Relaxed crystal structures

Y2OsC2 (Pnma), relaxed in r2SCAN:
{"group": "Pnma", "cell": {"a": 6.434, "b": 5.136, "c": 9.804}, "sites": [["Y", "4c", 0.0263, 0.25, 0.2199], ["Y", "4c", 0.1852, 0.25, 0.5521], ["Os", "4c", 0.227, 0.25, 0.8635], ["C", "4c", 0.3216, 0.25, 0.0503], ["C", "4c", 0.4632, 0.25, 0.742]]}
